Relaxed structures from a DFT study of interstitial H near the interface of Al2O3 on Al0.25Ga0.75N(0001)

They can include metastable forms and reference structures, such as a clean host or a free molecule. Learned potentials proposed many of the starting structures, and made any amorphous part.

A periodic cell (Al71Ga56H5N75O79, charge +1), relaxed in r2SCAN:
286
Lattice="11.4785 0 0 -0.4415 11.47 0 -0.3357 -0.4538 23.5157" pbc="T T T"
N 3.487 0.884 0.022
N 5.574 3.174 0.044
N 2.525 3.997 0.125
N 10.943 4.793 0.113
N 7.838 5.492 0.067
N 0.798 10.089 0.067
N 0.352 1.68 0.201
N 8.718 2.396 0.152
N 4.707 6.287 0.203
N 6.916 8.592 0.188
N 6.531 0.162 0.321
N 1.73 7.079 0.278
N 10.035 7.842 0.33
N 3.943 9.326 0.259
N 9.11 10.92 0.334
Al 5.17 1.456 0.726
Ga 2.178 2.177 0.721
Ga 10.47 3.004 0.743
Ga 7.345 3.717 0.682
Ga 4.319 4.461 0.761
Ga 1.213 5.251 0.798
Ga 9.565 5.997 0.804
Ga 6.535 6.761 0.775
Al 3.482 7.569 0.841
Ga 0.349 8.35 0.847
Ga 2.561 10.621 0.759
Ga 10.952 11.337 0.805
Al 8.279 0.718 0.879
Ga 8.661 9.091 0.898
Al 5.661 9.834 0.858
N 5.165 1.389 2.68
N 2.147 2.166 2.706
N 10.509 2.965 2.703
N 7.394 3.722 2.688
N 4.31 4.486 2.726
N 6.518 6.795 2.734
N 3.392 7.554 2.732
N 2.546 10.665 2.731
N 8.233 0.679 2.762
N 1.231 5.301 2.755
N 9.606 6.009 2.762
N 0.387 8.304 2.793
N 8.718 9.088 2.818
N 5.655 9.889 2.75
N 10.943 11.368 2.754
Al 6.497 0.179 3.336
Al 3.437 0.929 3.33
Ga 0.357 1.696 3.345
Ga 8.73 2.471 3.347
Ga 5.635 3.193 3.309
Ga 2.542 3.977 3.33
Ga 7.827 5.499 3.348
Ga 4.749 6.278 3.34
Ga 3.865 9.355 3.337
Ga 10.942 4.742 3.37
Al 1.674 7.041 3.364
Ga 10.061 7.802 3.372
Ga 6.947 8.574 3.398
Ga 0.799 10.11 3.39
Ga 9.157 10.888 3.387
N 6.515 0.173 5.246
N 3.401 0.894 5.27
N 0.31 1.718 5.316
N 8.781 2.469 5.314
N 5.645 3.213 5.277
N 2.54 3.98 5.293
N 10.92 4.699 5.337
N 7.808 5.54 5.307
N 4.796 6.306 5.303
N 1.658 7.032 5.266
N 10.027 7.833 5.328
N 3.837 9.375 5.3
N 0.824 10.121 5.35
N 9.169 10.835 5.348
N 6.986 8.556 5.356
Ga 8.283 0.676 5.921
Ga 5.179 1.432 5.877
Ga 2.089 2.2 5.913
Al 10.499 2.954 5.945
Ga 7.42 3.732 5.902
Ga 4.319 4.503 5.876
Ga 1.209 5.256 5.932
Ga 9.601 6.02 5.91
Al 6.529 6.8 5.901
Ga 3.425 7.559 5.895
Ga 0.336 8.315 5.922
Al 8.731 9.08 5.923
Ga 5.633 9.858 5.903
Al 2.553 10.623 5.884
Ga 11.384 -0.086 5.954
N 5.191 1.468 7.844
N 4.271 4.476 7.829
N 6.535 6.8 7.794
N 8.753 9.094 7.824
N 2.524 10.4 7.805
N -0.057 -0.053 7.921
N 8.274 0.7 7.887
N 2.029 2.291 7.912
N 10.498 2.896 7.862
N 7.461 3.704 7.863
N 1.225 5.245 7.914
N 9.612 6.002 7.857
N 3.434 7.552 7.853
N 0.32 8.285 7.875
N 5.58 9.862 7.859
Ga 5.68 3.279 8.441
Ga 4.774 6.269 8.415
Ga 6.972 8.607 8.44
Ga 6.503 0.172 8.514
Al 8.751 2.44 8.467
Al 2.546 4.049 8.475
Ga 10.894 4.715 8.507
Ga 7.847 5.526 8.47
Ga 1.665 7.052 8.505
Ga 10.039 7.772 8.508
Al 3.91 9.243 8.467
Ga 9.183 10.88 8.501
Ga 3.494 1.387 8.63
Al 0.316 1.686 8.557
Ga 0.714 10.036 8.552
H 2.805 11.029 8.553
N 4.769 6.274 10.334
N 8.775 2.46 10.352
N 5.606 3.268 10.377
N 2.651 3.984 10.385
N 7.812 5.534 10.419
N 6.937 8.695 10.373
N 3.854 9.407 10.351
N 9.215 10.879 10.447
N 6.457 0.199 10.47
N 3.374 0.917 10.48
N 0.303 1.681 10.502
N 10.872 4.694 10.479
N 1.69 7.032 10.477
N 10.059 7.755 10.455
N 0.847 10.044 10.499
Ga 7.414 3.717 10.93
Ga 1.225 5.208 10.898
Al 4.386 4.563 10.996
Ga 6.504 6.862 10.968
Ga 3.49 7.586 10.985
Ga 8.746 9.102 11.01
Al 5.596 9.899 10.998
Ga 8.286 0.677 11.075
Ga 5.162 1.516 11.079
Ga 2.057 2.255 11.111
Al 10.452 2.931 11.058
Al 2.552 10.589 11.111
Ga -0.066 -0.187 11.2
Ga 9.538 6.008 11.186
Ga 0.333 8.25 11.159
H 8.299 0.667 12.607
O 1.174 4.998 12.721
O 6.601 7.346 12.728
O 5.326 9.908 12.731
O 7.333 3.355 12.755
O 4.746 4.765 12.751
O 3.874 7.477 12.78
O 9.072 8.953 12.827
O 4.728 2.03 12.859
O 10.402 2.979 12.877
O 2.595 10.795 12.89
O 1.866 2.437 13.004
O 9.003 6.099 13.012
O 0.238 7.871 13.05
O -0.241 10.721 12.991
Al 5.692 3.394 13.645
Al 8.16 7.641 13.568
Al 0.494 3.594 13.694
Al 5.325 8.294 13.708
Al 8.757 2.847 13.763
Al 3.994 6.032 13.81
Al 0.845 6.375 13.797
Al 4.162 10.741 13.845
Al 3.311 2.176 14.01
Al 10.574 9.182 13.966
Al 1.137 11.155 14.196
O 8.691 1.272 14.622
O -0.356 5.323 14.585
O 2.413 6.169 14.659
O 5.551 0.405 14.821
O 4.149 3.549 14.847
Al 9.339 5.696 14.806
O 6.969 8.562 14.759
O 5.108 6.775 14.919
O 4.241 9.306 14.87
O 3.104 0.677 14.988
O 9.618 7.594 14.984
O 0.441 0.801 15.065
O 6.694 2.912 15.091
O 9.032 3.945 15.063
O 0.75 9.643 15.12
O 9.476 10.19 15.123
Al 10.168 0.444 15.269
Al 7.051 1.084 15.448
O 0.877 3.352 15.414
O 7.528 5.849 15.518
Al 8.003 9.546 15.856
Al 6.516 7.232 16.019
Al 7.501 4.139 16.192
Al -0.108 4.741 16.342
Al 4.521 0.755 16.367
Al 2.36 6.359 16.429
O 7.27 11.014 16.423
Al 0.556 1.929 16.564
Al 4.349 3.87 16.595
Al 4.035 9.034 16.565
O 2.52 8.107 16.737
O 10.31 1.287 16.786
O 9.752 5.688 16.812
Al 0.993 9.114 16.778
O 0.733 6.165 16.853
Al 9.658 7.471 16.914
O 6.154 1.345 17.047
O 7.993 8.161 16.979
O 3.813 2.27 17.125
O 5.931 4.43 17.231
O 5.315 7.947 17.225
O 3.262 5.118 17.296
O 10.807 8.786 17.3
O 3.956 10.665 17.303
O -0.202 3.413 17.558
O 8.489 3.706 17.674
Al 7.161 0.296 17.948
O 1.517 1.323 17.996
Al 9.609 2.388 17.962
O 1.569 9.808 18.366
Al 9.077 5.25 18.564
O 8.486 1.114 18.663
Al 3.26 2.232 18.808
O 9.726 7.113 18.86
Al 5.066 7.582 18.949
Al 10.276 9.215 18.976
Al 1.521 -0.084 19.106
Al 5.886 4.547 19.057
O 5.899 10.709 19.099
O 2.102 3.591 19.214
Al 2.92 5.221 19.25
O 8.678 10.021 19.209
Al 4.083 10.571 19.225
O -0.634 10.926 19.184
Al 0.277 3.364 19.344
O 4.643 5.919 19.31
O 3.741 8.731 19.266
O 1.679 6.562 19.353
O 3.397 0.527 19.476
O 10.559 2.062 19.487
O 4.783 3.188 19.524
O 10.64 4.842 19.504
Al 1.943 8.367 19.527
Al 9.846 0.393 19.571
O 7.523 5.127 19.576
Al -0.185 6.576 19.7
Al 7.105 9.603 19.727
O 6.495 8.009 19.808
O 0.114 8.431 19.954
O 1.578 -0.346 21.025
O 6.703 1.983 21.22
O 0.54 3.523 21.224
O 3.032 5.039 21.178
O 3.979 10.529 21.199
O 9.289 0.524 21.297
O 2.042 8.583 21.349
O 3.399 2.202 21.434
Al 5.217 2.845 21.409
O 5.784 4.67 21.419
O 8.923 3.762 21.471
Al 7.582 5.043 21.51
O 10.813 6.288 21.463
O 7.228 9.674 21.5
Al 3.177 0.375 21.552
O 8.012 6.839 21.608
O 4.816 7.555 21.6
O 10.015 9.195 21.625
Al 0.467 9.515 21.629
Al 10.582 4.462 21.708
Al 8.323 2.032 21.767
Al 2.231 3.552 21.755
Al 4.461 5.809 21.848
Al 6.618 7.989 21.754
Al 3.664 8.918 21.906
Al 9.621 7.457 22.017
Al 8.74 10.392 22.029
H 0.013 1.202 22.694
H 6.223 -0.309 22.81
H 1.359 6.647 22.773

A periodic cell (Al71Ga56H5N75O79, charge -1), relaxed in r2SCAN:
286
Lattice="11.4785 0 0 -0.4415 11.47 0 -0.3357 -0.4538 23.5157" pbc="T T T"
N 3.492 0.88 0.007
N 5.578 3.173 0.025
N 8.724 2.393 0.14
N 2.528 3.995 0.115
N 10.95 4.792 0.107
N 7.847 5.49 0.059
N 0.801 10.083 0.054
N 0.354 1.677 0.187
N 4.713 6.288 0.196
N 6.924 8.588 0.177
N 3.951 9.324 0.248
N 6.538 0.158 0.305
N 1.736 7.077 0.271
N 10.043 7.839 0.323
N 9.115 10.914 0.32
Al 5.176 1.452 0.72
Ga 2.18 2.173 0.718
Ga 10.474 3.003 0.746
Ga 7.351 3.715 0.684
Ga 4.322 4.461 0.761
Ga 1.22 5.251 0.803
Ga 9.573 5.995 0.813
Ga 6.543 6.758 0.778
Al 3.486 7.57 0.843
Ga 2.566 10.617 0.756
Ga 10.957 11.331 0.801
Al 8.287 0.715 0.873
Ga 0.357 8.347 0.855
Ga 8.669 9.086 0.899
Al 5.667 9.829 0.855
N 8.245 0.677 2.746
N 5.173 1.385 2.656
N 2.149 2.162 2.685
N 10.51 2.968 2.693
N 7.398 3.721 2.673
N 4.315 4.488 2.712
N 1.238 5.3 2.749
N 6.528 6.791 2.726
N 3.394 7.557 2.725
N 5.661 9.881 2.735
N 2.551 10.661 2.71
N 10.949 11.359 2.738
N 9.613 6.006 2.764
N 0.396 8.299 2.793
N 8.726 9.082 2.812
Al 6.508 0.173 3.326
Al 3.442 0.926 3.327
Ga 0.356 1.69 3.342
Ga 5.638 3.189 3.311
Ga 2.547 3.97 3.336
Ga 4.753 6.284 3.344
Ga 8.731 2.47 3.355
Ga 10.954 4.739 3.388
Ga 7.832 5.492 3.364
Al 1.684 7.035 3.383
Ga 10.071 7.799 3.389
Ga 6.953 8.572 3.406
Ga 3.868 9.361 3.351
Ga 0.812 10.109 3.403
Ga 9.164 10.884 3.392
N 6.538 0.157 5.211
N 3.405 0.892 5.229
N 0.29 1.708 5.283
N 8.775 2.47 5.308
N 5.645 3.21 5.254
N 2.548 3.967 5.275
N 10.937 4.695 5.344
N 7.814 5.532 5.314
N 4.803 6.327 5.287
N 1.67 7.021 5.279
N 10.042 7.828 5.336
N 3.84 9.389 5.298
N 0.834 10.12 5.346
N 9.175 10.826 5.339
N 6.996 8.553 5.351
Ga 8.287 0.67 5.924
Ga 5.19 1.413 5.869
Ga 2.08 2.18 5.92
Al 10.497 2.947 5.949
Ga 7.4 3.72 5.94
Ga 4.325 4.514 5.87
Ga 9.612 6.011 5.93
Al 6.536 6.799 5.91
Ga 3.433 7.581 5.922
Ga 0.358 8.316 5.948
Al 8.74 9.075 5.933
Ga 5.638 9.861 5.915
Al 2.559 10.644 5.945
Ga 11.391 -0.091 5.961
Ga 1.243 5.231 5.983
N 5.233 1.385 7.777
N 1.957 2.197 7.843
N 4.295 4.568 7.777
N 6.553 6.806 7.796
N 8.762 9.084 7.828
N 2.582 10.641 7.84
N -0.065 -0.075 7.918
N 8.306 0.69 7.882
N 10.472 2.897 7.857
N 7.411 3.683 7.886
N 9.629 5.997 7.87
N 3.434 7.64 7.873
N 0.363 8.305 7.895
N 5.597 9.851 7.861
N 1.294 5.181 7.953
Ga 4.768 6.315 8.404
Ga 6.972 8.605 8.441
Ga 6.521 0.171 8.484
Ga 3.424 1.045 8.534
Al 0.305 1.674 8.523
Al 8.729 2.445 8.467
Ga 5.53 3.2 8.467
Al 2.683 3.848 8.529
Ga 10.936 4.702 8.504
Ga 7.839 5.498 8.466
Ga 1.693 7.02 8.509
Ga 10.07 7.781 8.506
Al 3.853 9.398 8.475
Ga 0.836 10.101 8.534
Ga 9.201 10.87 8.5
H 3.842 2.688 9.106
N 4.772 6.276 10.334
N 8.784 2.459 10.357
N 5.647 3.285 10.426
N 7.822 5.541 10.42
N 6.942 8.695 10.379
N 3.857 9.405 10.378
N 6.46 0.202 10.456
N 3.36 0.851 10.54
N 0.309 1.681 10.49
N 2.626 4.017 10.467
N 10.87 4.694 10.485
N 1.69 7.033 10.494
N 10.064 7.759 10.458
N 0.849 10.041 10.509
N 9.216 10.882 10.451
Ga 7.428 3.72 10.931
Ga 1.22 5.21 10.91
Ga 5.117 1.521 11.023
Al 10.466 2.925 11.042
Al 4.387 4.559 11
Ga 6.506 6.86 10.954
Ga 3.497 7.588 10.973
Ga 8.75 9.107 10.996
Al 5.596 9.907 10.986
Ga 8.274 0.68 11.064
Ga 2.101 2.228 11.064
Ga 0.34 8.26 11.14
Al 2.551 10.581 11.133
Ga -0.054 -0.179 11.177
Ga 9.543 6.008 11.168
H 8.297 0.677 12.601
O 6.598 7.333 12.729
O 5.344 9.894 12.733
O 7.368 3.385 12.778
O 4.752 4.77 12.765
O 1.123 4.989 12.751
O 3.867 7.468 12.787
O 9.065 8.967 12.826
O 4.758 2.024 12.871
O 10.422 2.966 12.88
O 2.59 10.757 12.941
O 1.882 2.408 13.007
O 9.008 6.113 13.014
O -0.245 10.737 12.996
O 0.228 7.887 13.058
Al 5.71 3.398 13.624
Al 8.156 7.649 13.552
Al 0.539 3.526 13.662
Al 5.319 8.276 13.692
Al 8.786 2.857 13.758
Al 3.979 6.024 13.814
Al 0.822 6.381 13.796
Al 4.179 10.718 13.833
Al 10.574 9.205 13.936
Al 3.34 2.169 13.991
Al 1.149 11.162 14.189
O 8.694 1.287 14.633
O -0.377 5.414 14.652
O 2.393 6.173 14.671
O 5.549 0.386 14.825
Al 9.324 5.713 14.8
O 6.961 8.555 14.759
O 4.141 3.554 14.852
O 5.099 6.764 14.927
O 4.247 9.292 14.872
O 3.099 0.706 15.015
O 9.571 7.611 15.003
O 0.441 0.811 15.062
O 6.68 2.913 15.104
O 9.04 3.955 15.073
O 0.754 9.663 15.135
O 9.479 10.195 15.12
Al 10.17 0.447 15.26
Al 7.044 1.088 15.438
O 0.839 3.365 15.406
O 7.52 5.845 15.537
Al 8.005 9.538 15.84
Al 6.504 7.23 16.012
Al 7.501 4.134 16.193
Al -0.131 4.746 16.343
Al 4.509 0.753 16.357
Al 2.342 6.343 16.44
O 7.272 11.009 16.411
Al 0.551 1.931 16.555
Al 4.356 3.867 16.59
Al 4.024 9.021 16.559
O 2.505 8.096 16.745
O 10.311 1.271 16.79
Al 0.988 9.124 16.78
O 9.733 5.702 16.851
O 0.744 6.112 16.948
Al 9.634 7.482 16.916
O 6.149 1.335 17.045
O 7.975 8.177 16.997
O 3.82 2.272 17.14
O 5.933 4.423 17.243
O 5.305 7.94 17.226
O 3.277 5.118 17.302
O 10.808 8.775 17.306
O 3.95 10.656 17.298
O -0.218 3.405 17.556
O 8.486 3.697 17.68
Al 7.164 0.285 17.933
O 1.507 1.323 17.995
Al 9.61 2.38 17.956
O 1.574 9.812 18.367
Al 9.075 5.247 18.567
O 8.484 1.105 18.657
Al 3.273 2.237 18.819
O 9.724 7.139 18.889
Al 5.067 7.577 18.947
Al 10.27 9.191 18.987
Al 1.517 -0.083 19.102
Al 5.89 4.544 19.063
O 5.9 10.7 19.087
O 2.103 3.59 19.209
Al 2.925 5.218 19.245
O 8.678 10.019 19.204
Al 4.083 10.569 19.212
O -0.634 10.912 19.185
Al 0.275 3.361 19.335
O 4.649 5.916 19.316
O 3.745 8.729 19.264
O 1.698 6.564 19.379
O 3.399 0.526 19.469
O 10.557 2.055 19.487
O 4.787 3.188 19.535
O 10.641 4.844 19.5
Al 1.951 8.367 19.527
Al 9.845 0.383 19.561
O 7.527 5.126 19.579
Al -0.173 6.573 19.69
Al 7.106 9.595 19.715
O 6.5 8 19.801
O 0.13 8.429 19.955
O 1.58 -0.345 21.018
O 6.711 1.987 21.208
O 0.543 3.521 21.216
O 3.041 5.03 21.175
O 3.985 10.529 21.187
O 9.288 0.518 21.287
O 2.053 8.59 21.346
O 3.397 2.199 21.422
Al 5.223 2.845 21.423
O 5.792 4.672 21.417
Al 3.18 0.372 21.549
O 8.931 3.761 21.464
Al 7.589 5.042 21.518
O 10.825 6.286 21.458
O 7.227 9.67 21.488
O 8.02 6.838 21.602
O 4.822 7.555 21.59
O 10.014 9.189 21.607
Al 0.474 9.512 21.625
Al 10.589 4.462 21.71
Al 8.33 2.03 21.762
Al 2.233 3.55 21.754
Al 4.466 5.808 21.846
Al 6.624 7.985 21.753
Al 3.674 8.92 21.903
Al 9.63 7.452 22.013
Al 8.741 10.386 22.02
H 0.011 1.2 22.681
H 6.232 -0.316 22.795
H 1.362 6.646 22.766

A periodic cell (Al71Ga56H5N75O79, charge -1), relaxed in r2SCAN:
286
Lattice="11.4785 0 0 -0.4415 11.47 0 -0.3357 -0.4538 23.5157" pbc="T T T"
N 3.493 0.886 0.008
N 5.58 3.179 0.028
N 8.728 2.397 0.143
N 2.53 3.999 0.118
N 10.953 4.793 0.112
N 7.848 5.493 0.058
N 0.8 10.089 0.053
N 0.357 1.683 0.189
N 4.714 6.29 0.192
N 6.924 8.591 0.177
N 3.95 9.328 0.246
N 6.539 0.164 0.303
N 1.738 7.078 0.268
N 10.044 7.841 0.317
N 9.115 10.92 0.319
Al 5.176 1.458 0.721
Ga 2.182 2.179 0.723
Ga 7.354 3.718 0.684
Ga 10.478 3.005 0.753
Ga 4.322 4.466 0.764
Ga 1.223 5.253 0.81
Ga 9.574 5.999 0.81
Ga 6.541 6.76 0.776
Al 3.489 7.571 0.84
Ga 0.358 8.348 0.847
Ga 2.566 10.623 0.754
Ga 10.956 11.341 0.802
Al 8.286 0.719 0.874
Ga 8.671 9.091 0.895
Al 5.668 9.836 0.852
N 8.242 0.683 2.747
N 5.173 1.396 2.657
N 2.153 2.17 2.691
N 10.518 2.968 2.703
N 7.405 3.725 2.675
N 4.314 4.495 2.717
N 6.524 6.793 2.724
N 3.399 7.558 2.721
N 5.665 9.891 2.732
N 2.55 10.669 2.707
N 10.945 11.375 2.739
N 1.243 5.304 2.758
N 9.615 6.012 2.759
N 0.397 8.3 2.782
N 8.732 9.091 2.805
Al 6.505 0.184 3.331
Al 3.444 0.933 3.329
Ga 5.641 3.201 3.309
Ga 3.871 9.364 3.34
Ga 0.37 1.697 3.361
Ga 8.736 2.471 3.359
Ga 2.551 3.972 3.351
Ga 10.954 4.745 3.385
Ga 7.835 5.501 3.357
Ga 4.752 6.287 3.358
Al 1.689 7.045 3.381
Ga 10.073 7.805 3.382
Ga 6.958 8.575 3.395
Ga 0.802 10.113 3.383
Ga 9.161 10.893 3.396
N 6.524 0.181 5.218
N 3.409 0.896 5.233
N 0.323 1.72 5.314
N 8.789 2.471 5.314
N 5.653 3.235 5.251
N 2.551 3.971 5.299
N 10.937 4.703 5.341
N 7.82 5.543 5.305
N 4.798 6.326 5.31
N 1.678 7.038 5.277
N 10.043 7.834 5.328
N 7.006 8.55 5.331
N 3.844 9.394 5.277
N 0.811 10.122 5.314
N 9.167 10.839 5.344
Ga 5.184 1.446 5.877
Ga 7.421 3.733 5.915
Ga 4.327 4.515 5.895
Ga 9.614 6.023 5.922
Al 6.538 6.805 5.908
Ga 3.44 7.607 5.946
Ga 0.355 8.326 5.939
Al 8.741 9.082 5.929
Ga 5.647 9.861 5.894
Al 2.538 10.629 5.901
Ga 11.388 -0.084 5.964
Ga 8.271 0.675 5.95
Ga 2.117 2.179 5.973
Al 10.513 2.952 5.952
Ga 1.236 5.255 5.959
N 5.19 1.528 7.786
N 4.276 4.526 7.834
N 6.55 6.795 7.794
N 8.775 9.089 7.823
N 5.653 9.826 7.804
N 2.488 10.583 7.76
N -0.074 -0.05 7.919
N 8.258 0.7 7.903
N 2.091 2.207 7.943
N 10.511 2.899 7.859
N 7.459 3.709 7.865
N 1.27 5.229 7.931
N 9.631 6.008 7.863
N 3.454 7.683 7.893
N 0.35 8.303 7.886
Ga 5.641 3.262 8.427
Ga 4.758 6.335 8.416
Ga 6.984 8.605 8.428
Ga 6.402 0.167 8.544
Ga 3.495 0.834 8.547
Al 0.357 1.682 8.541
Al 8.75 2.439 8.459
Al 2.589 3.955 8.481
Ga 10.924 4.716 8.501
Ga 7.853 5.52 8.466
Ga 1.712 7.071 8.508
Ga 10.07 7.787 8.506
Al 3.894 9.527 8.528
Ga 0.796 10.092 8.524
Ga 9.176 10.891 8.498
H 4.294 11.147 9.157
N 8.792 2.486 10.34
N 4.777 6.271 10.338
N 5.61 3.26 10.375
N 2.658 3.987 10.397
N 7.819 5.533 10.419
N 6.944 8.694 10.374
N 3.849 9.365 10.449
N 9.229 10.878 10.448
N 0.304 1.685 10.497
N 10.886 4.699 10.477
N 1.693 7.025 10.488
N 10.068 7.758 10.458
N 0.86 10.046 10.504
N 6.53 0.221 10.559
N 3.345 0.911 10.554
Ga 7.409 3.709 10.913
Ga 1.241 5.203 10.886
Ga 5.129 1.501 11.049
Al 10.467 2.936 11.039
Al 4.394 4.556 10.978
Ga 6.508 6.863 10.952
Ga 3.496 7.572 11.002
Ga 8.751 9.106 10.994
Al 5.602 9.907 11.009
Ga 8.33 0.705 11.081
Ga 2.08 2.241 11.077
Ga 0.349 8.259 11.138
Al 2.563 10.597 11.14
Ga -0.048 -0.182 11.177
Ga 9.547 6.005 11.165
H 8.551 0.814 12.603
O 4.757 4.754 12.741
O 1.166 5.002 12.725
O 6.603 7.312 12.731
O 7.347 3.355 12.758
O 3.866 7.423 12.813
O 9.065 8.958 12.826
O 5.367 9.862 12.757
O 4.74 2.033 12.882
O 10.423 2.987 12.872
O 1.867 2.444 13.008
O 9.015 6.102 13.007
O -0.236 10.728 12.994
O 2.603 10.778 12.952
O 0.236 7.886 13.057
Al 5.702 3.396 13.619
Al 8.161 7.635 13.552
Al 8.782 2.822 13.727
Al 0.521 3.572 13.673
Al 5.317 8.237 13.701
Al 3.98 5.974 13.833
Al 0.837 6.38 13.785
Al 4.194 10.687 13.832
Al 10.576 9.201 13.934
Al 3.317 2.194 13.998
Al 1.146 11.172 14.196
O -0.36 5.358 14.611
O 8.672 1.281 14.664
O 2.391 6.16 14.682
O 5.526 0.376 14.828
O 4.118 3.603 14.844
Al 9.332 5.687 14.787
O 6.963 8.531 14.763
O 5.104 6.728 14.939
O 4.245 9.267 14.878
O 3.066 0.745 15.037
O 9.021 3.932 15.042
O 9.596 7.588 14.993
O 0.419 0.808 15.056
O 6.648 2.909 15.104
O 0.76 9.669 15.138
O 9.47 10.183 15.122
Al 10.155 0.436 15.273
Al 7.022 1.082 15.444
O 0.854 3.356 15.412
O 7.53 5.834 15.529
Al 7.996 9.526 15.845
Al 6.509 7.21 16.018
Al 7.498 4.124 16.178
Al -0.118 4.733 16.338
Al 4.486 0.755 16.356
Al 2.34 6.347 16.444
O 7.254 10.991 16.416
Al 0.553 1.921 16.551
Al 4.354 3.882 16.588
Al 4.026 9.017 16.567
O 10.314 1.255 16.804
O 9.744 5.68 16.825
O 2.504 8.096 16.754
Al 0.991 9.127 16.781
O 0.732 6.121 16.924
Al 9.65 7.465 16.902
O 6.136 1.326 17.047
O 7.987 8.157 16.991
O 3.822 2.287 17.137
O 5.934 4.431 17.241
O 5.309 7.936 17.229
O 3.271 5.125 17.311
O 10.81 8.772 17.301
O 3.94 10.655 17.298
O -0.218 3.396 17.553
O 8.484 3.69 17.667
Al 7.155 0.28 17.934
O 1.509 1.32 17.992
Al 9.607 2.375 17.954
O 1.571 9.813 18.372
Al 9.079 5.24 18.555
O 8.477 1.101 18.655
Al 3.276 2.24 18.817
O 9.727 7.118 18.867
Al 5.066 7.576 18.95
Al 10.271 9.194 18.976
Al 1.516 -0.081 19.104
Al 5.893 4.544 19.061
O 5.894 10.696 19.09
O 2.102 3.589 19.21
Al 2.925 5.218 19.248
O 8.676 10.014 19.198
Al 4.077 10.569 19.213
O -0.636 10.912 19.185
Al 0.274 3.355 19.334
O 4.649 5.916 19.321
O 3.742 8.727 19.262
O 1.693 6.561 19.371
O 3.4 0.53 19.469
O 10.552 2.053 19.487
O 4.79 3.189 19.535
O 10.643 4.837 19.493
Al 1.945 8.365 19.525
Al 9.841 0.381 19.559
O 7.533 5.12 19.575
Al -0.178 6.567 19.685
Al 7.105 9.594 19.716
O 6.5 7.999 19.802
O 0.122 8.424 19.95
O 1.579 -0.342 21.018
O 6.712 1.988 21.213
O 0.542 3.518 21.217
O 3.039 5.032 21.175
O 3.98 10.529 21.186
O 9.287 0.518 21.285
O 2.047 8.59 21.343
O 3.399 2.202 21.425
Al 5.225 2.848 21.425
O 5.794 4.674 21.416
Al 3.179 0.376 21.549
O 8.933 3.761 21.467
Al 7.591 5.042 21.515
O 10.82 6.282 21.453
O 7.228 9.671 21.487
O 8.019 6.839 21.598
O 4.82 7.557 21.589
O 10.014 9.191 21.607
Al 0.47 9.516 21.624
Al 10.591 4.459 21.714
Al 8.332 2.031 21.764
Al 2.233 3.551 21.756
Al 4.467 5.809 21.842
Al 6.624 7.986 21.753
Al 3.669 8.921 21.902
Al 9.63 7.452 22.008
Al 8.741 10.388 22.021
H 0.015 1.209 22.683
H 6.232 -0.306 22.793
H 1.366 6.64 22.763
